Relaxed crystal structures

Fe14AlGe (Cmmm), relaxed in r2SCAN:
{"group": "Cmmm", "cell": {"a": 5.944, "b": 8.027, "c": 8.004}, "sites": [["Fe", "2a", 0, 0, 0], ["Fe", "2b", 0.5, 0, 0], ["Fe", "4e", 0.25, 0.25, 0], ["Fe", "4f", 0.25, 0.25, 0.5], ["Fe", "8n", 0, 0.252, 0.2543], ["Fe", "8o", 0.2489, 0, 0.2446], ["Al", "2c", 0.5, 0, 0.5], ["Ge", "2d", 0, 0, 0.5]]}

Fe9ZnGe2 (I4/mmm), relaxed in r2SCAN:
{"group": "I4/mmm", "cell": {"a": 3.796, "c": 20.159}, "sites": [["Fe", "2a", 0, 0, 0], ["Fe", "4d", 0, 0.5, 0.25], ["Fe", "4e", 0, 0, 0.3326], ["Fe", "8g", 0, 0.5, 0.0832], ["Zn", "2b", 0, 0, 0.5], ["Ge", "4e", 0, 0, 0.1667]]}

Fe9ZnGe2 (P-3m1), relaxed in r2SCAN:
{"group": "P-3m1", "cell": {"a": 4.076, "c": 10.025}, "sites": [["Zn", "1a", 0, 0, 0], ["Ge", "2d", "1/3", "2/3", 0.3362], ["Fe", "1b", 0, 0, 0.5], ["Fe", "2c", 0, 0, 0.2499], ["Fe", "2d", "1/3", "2/3", 0.0827], ["Fe", "2d", "1/3", "2/3", 0.5833], ["Fe", "2d", "1/3", "2/3", 0.8311]]}

WFe14Al (P4/mmm), relaxed in r2SCAN:
{"group": "P4/mmm", "cell": {"a": 5.734, "c": 5.847}, "sites": [["W", "1a", 0, 0, 0], ["Fe", "1b", 0, 0, 0.5], ["Fe", "1d", 0.5, 0.5, 0.5], ["Fe", "2e", 0, 0.5, 0.5], ["Fe", "2f", 0, 0.5, 0], ["Fe", "8r", 0.2503, 0.2503, 0.2554], ["Al", "1c", 0.5, 0.5, 0]]}

Nb3Fe8Al (P3m1), relaxed in r2SCAN:
{"group": "P3m1", "cell": {"a": 4.849, "c": 7.88}, "sites": [["Nb", "1a", 0, 0, 0], ["Nb", "1a", 0, 0, 0.3851], ["Nb", "1b", "1/3", "2/3", 0.5072], ["Fe", "1c", "2/3", "1/3", 0.4424], ["Fe", "1c", "2/3", "1/3", 0.942], ["Fe", "3d", 0.4972, 0.5028, 0.192], ["Fe", "3d", 0.8347, 0.1653, 0.6945], ["Al", "1b", "1/3", "2/3", 0.8828]]}

Nb3Fe8Al (P3m1), relaxed in r2SCAN:
{"group": "P3m1", "cell": {"a": 4.838, "c": 7.972}, "sites": [["Nb", "1a", 0, 0, 0], ["Nb", "1a", 0, 0, 0.3791], ["Nb", "1b", "1/3", "2/3", 0.5163], ["Al", "1c", "2/3", "1/3", 0.4423], ["Fe", "1c", "2/3", "1/3", 0.9431], ["Fe", "3d", 0.4963, 0.5037, 0.1881], ["Fe", "3d", 0.8356, 0.1644, 0.6994], ["Fe", "1b", "1/3", "2/3", 0.8823]]}

Fe14CoAl (Cmmm), relaxed in r2SCAN:
{"group": "Cmmm", "cell": {"a": 5.775, "b": 8.08, "c": 8.069}, "sites": [["Fe", "2a", 0, 0, 0], ["Fe", "2b", 0.5, 0, 0], ["Fe", "4e", 0.25, 0.25, 0], ["Fe", "4f", 0.25, 0.25, 0.5], ["Fe", "8n", 0, 0.2452, 0.2513], ["Fe", "8o", 0.2583, 0, 0.2485], ["Co", "2c", 0.5, 0, 0.5], ["Al", "2d", 0, 0, 0.5]]}
